Relaxed point defects in La4Pd3Sn (Pmm2)

Each is one defect in a periodic cell, named by the atoms that it adds and removes. Nearby atoms may have rearranged, and its site needn't be the most stable one. Unless it was free, the lattice is the bulk crystal's, which may come from another functional.

One interstitial H atom (HLa16Pd12Sn4), relaxed in r2SCAN with the lattice free:
33
Lattice="0 9.1783 0 8.4137 -4.5891 0 0 4.5892 -11.3727" pbc="T T T"
La 0.076 4.581 -11.358
La 4.144 4.581 -11.358
Sn 6.317 2.286 -10.607
Sn 6.317 6.876 -10.606
Sn 2.11 6.951 -10.534
Sn 2.11 11.389 -10.534
Pd 2.11 4.581 -8.679
Pd 6.319 4.581 -8.693
Pd 2.11 9.17 -8.662
Pd 6.315 9.17 -8.693
La 4.225 2.305 -8.034
La 8.408 2.268 -8.034
La 4.225 6.857 -8.034
La 8.408 6.894 -8.034
La 6.325 -0.008 -5.558
La 6.309 4.581 -5.558
La 2.11 9.17 -5.626
La 2.11 4.581 -5.464
Pd 0.007 2.292 -4.989
Pd 4.213 2.292 -4.989
Pd 0.007 6.871 -4.989
Pd 4.213 6.871 -4.989
Pd 4.341 -0.008 -3.197
Pd 8.293 4.581 -3.197
Pd 0.027 4.581 -3.133
Pd 4.193 4.581 -3.133
La 6.317 -2.303 -2.607
La 2.11 2.1 -2.561
La 6.317 2.286 -2.607
La 2.11 7.062 -2.561
H 2.11 -0.008 -1.294
La 0 4.581 -0.068
La 4.22 4.581 -0.068

One interstitial B atom (BLa32Pd24Sn8), relaxed in r2SCAN with the lattice free:
65
Lattice="-8.4052 -9.3476 0 8.4052 0 -11.2304 16.8104 -18.6952 -22.4608" pbc="T T T"
Pd 23.111 -18.691 -31.058
Pd 18.921 -23.381 -31.042
La 14.718 -23.364 -28.017
La 18.921 -18.691 -27.922
Pd 12.592 -25.714 -27.419
Pd 16.844 -21.015 -27.419
Pd 12.688 -23.431 -25.579
Pd 16.825 -18.691 -25.553
La 10.515 -25.693 -25.065
La 14.745 -21.059 -25.079
La 14.745 -16.322 -25.079
La 10.515 -21.371 -25.042
La 12.464 -18.691 -22.659
La 16.8 -18.691 -22.472
La 8.378 -23.41 -22.37
La 12.653 -13.972 -22.37
Sn 10.515 -21.105 -21.694
Sn 14.67 -16.414 -21.717
Sn 10.515 -16.277 -21.694
Sn 14.765 -11.62 -21.717
Pd 10.515 -18.691 -19.859
Pd 10.515 -14.001 -19.811
Pd 14.718 -14.017 -19.838
Pd 14.731 -9.343 -19.828
La 8.421 -20.98 -19.182
La 8.421 -16.401 -19.182
La 12.61 -16.401 -19.182
La 12.628 -11.62 -19.139
La 6.313 -14.017 -16.786
La 10.515 -14.041 -16.803
La 6.362 -18.691 -16.713
La 10.515 -9.343 -16.562
Pd 4.274 -21.042 -16.156
Pd 8.438 -16.367 -16.189
Pd 4.274 -16.339 -16.156
Pd 8.352 -11.695 -16.156
Pd 4.105 -18.691 -14.381
Pd 8.52 -9.343 -14.381
Pd 8.343 -14.084 -14.349
Pd 4.283 -13.95 -14.349
La 2.11 -16.01 -13.811
La 2.11 -11.688 -13.835
La 6.285 -11.712 -13.848
La 6.285 -6.975 -13.848
B 2.11 -18.691 -13.503
La 0.161 -18.691 -11.428
La 4.231 -9.343 -11.242
La -0.027 -13.972 -11.14
La 4.248 -4.714 -11.14
Sn 2.11 -11.662 -10.456
Sn 6.36 -7.066 -10.486
Sn 2.11 -7.024 -10.456
Sn 6.265 -2.272 -10.486
Pd 2.11 -9.343 -8.604
Pd 6.313 -4.669 -8.607
La 4.205 -2.285 -7.951
La -0.003 -11.62 -7.908
La -0.003 -7.066 -7.908
La 4.223 -7.066 -7.908
La 2.11 -4.645 -5.572
La -2.142 -9.343 -5.483
Pd -4.218 -11.667 -4.958
Pd -0.053 -6.992 -4.926
Pd -4.199 -9.343 -3.093
Pd -0.063 -4.603 -3.118

One interstitial F atom (FLa32Pd24Sn8), relaxed in r2SCAN with the lattice free:
65
Lattice="-8.4236 -9.2723 0 8.4236 0 -11.2784 16.8471 -18.5446 -22.5569" pbc="T T T"
Pd 18.953 -23.19 -31.223
Pd 23.165 -18.553 -31.204
La 14.702 -23.19 -28.087
La 18.953 -18.586 -28.088
Pd 12.631 -25.521 -27.521
Pd 16.851 -20.859 -27.549
Pd 12.606 -23.19 -25.691
Pd 16.876 -18.58 -25.677
La 10.53 -25.547 -25.199
La 10.53 -20.833 -25.199
La 14.728 -20.833 -25.192
La 14.755 -16.274 -25.192
La 12.638 -23.19 -22.615
La 12.63 -18.543 -22.575
La 16.845 -13.917 -22.615
Sn 10.53 -20.881 -21.814
Sn 14.743 -16.227 -21.822
Sn 14.743 -11.608 -21.822
Sn 10.53 -16.31 -21.687
Pd 10.53 -18.586 -19.903
Pd 10.53 -13.917 -19.931
Pd 14.722 -13.917 -19.923
Pd 14.741 -9.281 -19.926
La 8.42 -20.871 -19.267
La 8.392 -16.245 -19.236
La 12.667 -16.245 -19.236
La 12.667 -11.59 -19.236
La 6.318 -18.554 -16.818
La 6.357 -13.917 -16.808
La 10.53 -13.917 -16.802
La 10.53 -9.249 -16.81
Pd 4.208 -16.248 -16.271
Pd 4.208 -20.858 -16.243
Pd 8.428 -16.249 -16.243
Pd 8.428 -11.586 -16.243
Pd 4.42 -13.917 -14.584
Pd 4.184 -18.527 -14.398
Pd 8.453 -13.917 -14.413
Pd 8.452 -9.254 -14.398
La 2.106 -16.095 -13.92
La 2.106 -11.74 -13.92
La 6.331 -11.561 -13.914
La 6.304 -7.001 -13.914
F 2.106 -13.917 -12.665
La 0.041 -13.917 -11.26
La 4.171 -13.917 -11.26
La 4.206 -9.292 -11.297
La 8.43 -9.271 -11.297
Sn 2.106 -6.954 -10.536
Sn 6.316 -6.955 -10.543
Sn 6.316 -2.335 -10.543
Sn 2.106 -11.524 -10.409
Pd 2.106 -9.249 -8.625
Pd 6.337 -4.645 -8.644
La -0.031 -11.59 -7.957
La -0.003 -6.964 -7.989
La 4.216 -6.964 -7.989
La 4.216 -2.326 -7.989
La 2.106 -4.645 -5.634
La -2.106 -9.281 -5.539
Pd -4.216 -11.586 -4.992
Pd 0.004 -6.976 -4.992
Pd -0.208 -4.645 -3.306
Pd -4.24 -9.308 -3.12
La 0.006 -0.019 -0.018

One interstitial N atom (La32NPd24Sn8), relaxed in r2SCAN with the lattice free:
65
Lattice="-8.4379 -9.2602 0 8.4379 0 -11.2826 16.8759 -18.5202 -22.5652" pbc="T T T"
Pd 18.994 -23.211 -31.165
Pd 23.194 -18.516 -31.227
La 14.775 -23.146 -28.099
La 18.994 -18.516 -28.1
Pd 12.643 -25.447 -27.537
Pd 16.907 -20.845 -27.537
Pd 12.669 -23.137 -25.688
Pd 16.934 -18.516 -25.69
La 10.556 -25.445 -25.201
La 14.827 -20.865 -25.199
La 14.827 -16.167 -25.199
La 10.556 -20.562 -25.142
La 12.66 -23.148 -22.594
La 8.609 -18.516 -22.635
La 12.504 -18.516 -22.635
La 16.866 -18.516 -22.608
La 16.891 -13.888 -22.594
Sn 14.751 -16.215 -21.84
Sn 14.799 -11.557 -21.84
Sn 10.556 -20.946 -21.65
Sn 10.556 -16.086 -21.65
Pd 10.556 -18.516 -19.914
Pd 14.775 -13.886 -19.946
Pd 10.556 -13.821 -19.883
Pd 14.795 -9.256 -19.945
La 12.684 -11.576 -19.273
La 8.416 -20.852 -19.243
La 8.416 -16.18 -19.243
La 12.697 -16.18 -19.243
La 10.556 -9.256 -16.928
La 6.403 -18.516 -16.818
La 6.337 -13.886 -16.817
La 10.556 -13.815 -16.768
Pd 4.253 -20.844 -16.273
Pd 4.253 -16.187 -16.273
Pd 8.469 -16.187 -16.255
Pd 8.421 -11.584 -16.273
Pd 4.485 -18.516 -14.635
Pd 8.189 -9.256 -14.635
Pd 4.231 -13.894 -14.406
Pd 8.444 -13.877 -14.406
La 2.118 -16.47 -13.86
La 2.118 -11.586 -13.919
La 6.286 -11.605 -13.917
La 6.286 -6.906 -13.917
N 2.118 -18.516 -12.758
La 4.222 -13.884 -11.312
La 4.246 -9.256 -11.326
La 8.453 -4.623 -11.312
Sn 6.361 -6.954 -10.558
Sn 6.313 -2.297 -10.558
Sn 2.118 -11.553 -10.528
Sn 2.118 -6.958 -10.528
Pd 2.118 -9.256 -8.651
Pd 6.337 -4.626 -8.663
La -0.009 -11.576 -7.991
La -0.009 -6.935 -7.991
La 4.246 -6.935 -7.991
La 4.259 -2.332 -7.96
La -2.166 -9.256 -5.535
La 2.118 -4.697 -5.486
Pd -4.233 -11.585 -4.972
Pd -0.016 -6.927 -4.99
Pd -4.259 -9.256 -3.125
Pd 0.006 -4.634 -3.123

One interstitial P atom (La32PPd24Sn8), relaxed in r2SCAN with the lattice free:
65
Lattice="-8.4503 -9.3614 0 8.4503 0 -11.221 16.9005 -18.723 -22.4421" pbc="T T T"
Pd 19.013 -23.386 -30.958
Pd 23.26 -18.723 -30.981
La 14.788 -23.404 -27.925
La 19.013 -18.723 -27.68
Pd 12.74 -25.697 -27.319
Pd 16.837 -21.111 -27.319
Pd 16.744 -18.723 -25.594
Pd 12.778 -23.318 -25.511
La 10.563 -25.3 -24.99
La 10.563 -21.071 -24.979
La 14.759 -21.042 -25.002
La 14.759 -16.404 -25.002
La 8.454 -18.723 -22.371
La 12.672 -18.723 -22.371
La 8.407 -23.366 -22.302
La 12.719 -14.08 -22.302
Sn 10.563 -21.063 -21.602
Sn 10.563 -16.383 -21.602
Sn 14.814 -16.437 -21.633
Sn 14.763 -11.648 -21.633
Pd 14.788 -14.042 -19.759
Pd 14.767 -9.361 -19.76
Pd 10.563 -18.723 -19.73
Pd 10.563 -14.06 -19.737
La 8.449 -20.989 -19.051
La 8.449 -16.456 -19.051
La 12.677 -16.456 -19.051
La 12.674 -11.683 -19.106
La 10.563 -14.009 -16.751
La 6.216 -18.723 -16.659
La 6.338 -14.042 -16.704
La 10.563 -9.361 -16.649
Pd 4.182 -21.051 -16.123
Pd 4.182 -16.395 -16.123
Pd 8.387 -16.335 -16.098
Pd 8.494 -11.69 -16.123
Pd 4.144 -18.723 -14.255
Pd 4.328 -14.128 -14.29
Pd 8.348 -13.956 -14.29
Pd 8.532 -9.361 -14.255
La 2.113 -16.375 -13.758
La 2.113 -12.146 -13.769
La 6.367 -11.68 -13.781
La 6.367 -7.043 -13.781
La 0.11 -9.361 -11.238
La 4.115 -9.361 -11.238
La -0.043 -14.08 -11.081
La 4.269 -4.643 -11.081
Sn 2.113 -11.8 -10.389
Sn 6.312 -7.075 -10.412
Sn 2.113 -6.923 -10.389
Sn 6.363 -2.286 -10.412
Pd 2.113 -9.361 -8.578
Pd 6.338 -4.681 -8.538
La 0.001 -11.683 -7.885
La 0.001 -7.04 -7.885
La 4.224 -7.04 -7.885
La 4.227 -2.266 -7.83
La 2.113 -4.714 -5.53
La -1.99 -9.361 -5.438
Pd -4.161 -11.749 -4.877
Pd 0.044 -7.033 -4.902
Pd -4.069 -9.361 -3.152
Pd -0.102 -4.767 -3.069
P -6.337 -9.361 -2.18

One interstitial O atom (La32OPd24Sn8), relaxed in r2SCAN with the lattice free:
65
Lattice="-8.4256 -9.2584 0 8.4256 0 -11.2887 16.8513 -18.5168 -22.5775" pbc="T T T"
Pd 23.152 -18.499 -31.195
Pd 18.967 -23.186 -31.149
La 14.754 -23.128 -28.067
La 18.967 -18.499 -28.075
Pd 12.634 -25.426 -27.505
Pd 16.873 -20.83 -27.505
Pd 12.628 -23.104 -25.657
Pd 16.896 -18.499 -25.668
La 10.541 -25.425 -25.177
La 14.787 -20.847 -25.172
La 14.787 -16.151 -25.172
La 10.541 -20.536 -25.132
O 10.541 -18.499 -23.935
La 8.442 -23.125 -22.575
La 12.64 -23.125 -22.575
La 8.565 -18.499 -22.565
La 12.517 -18.499 -22.565
La 16.845 -18.499 -22.583
Sn 14.735 -16.198 -21.81
Sn 14.773 -11.542 -21.81
Sn 10.541 -20.922 -21.625
Sn 10.541 -16.076 -21.625
Pd 10.541 -18.499 -19.892
Pd 14.754 -13.87 -19.913
Pd 10.541 -13.812 -19.86
Pd 14.781 -9.241 -19.907
La 8.401 -20.838 -19.208
La 8.401 -16.16 -19.208
La 12.681 -16.16 -19.208
La 12.662 -11.568 -19.248
La 10.541 -9.241 -16.917
La 6.383 -18.499 -16.797
La 6.328 -13.87 -16.779
La 10.541 -13.805 -16.74
Pd 4.235 -20.827 -16.246
Pd 4.235 -16.171 -16.246
Pd 8.448 -16.168 -16.216
Pd 8.421 -11.568 -16.246
Pd 4.467 -18.499 -14.602
Pd 8.189 -9.241 -14.602
Pd 4.202 -13.894 -14.368
Pd 8.454 -13.846 -14.368
La 2.115 -11.572 -13.889
La 6.295 -11.588 -13.883
La 6.295 -6.893 -13.883
La 2.115 -16.462 -13.843
La 0.016 -13.873 -11.286
La 4.214 -13.873 -11.286
La 4.237 -9.241 -11.294
Sn 2.115 -11.541 -10.5
Sn 2.115 -6.94 -10.5
Sn 6.347 -6.939 -10.522
Sn 6.309 -2.283 -10.522
Pd 2.115 -9.241 -8.632
Pd 6.328 -4.611 -8.624
La -0.006 -11.568 -7.959
La -0.006 -6.913 -7.959
La 4.237 -6.913 -7.959
La 4.255 -2.322 -7.919
La -2.153 -9.241 -5.509
La 2.115 -4.677 -5.452
Pd -0.004 -6.913 -4.957
Pd -4.217 -11.572 -4.927
Pd -4.24 -9.241 -3.09
Pd 0.029 -4.636 -3.079
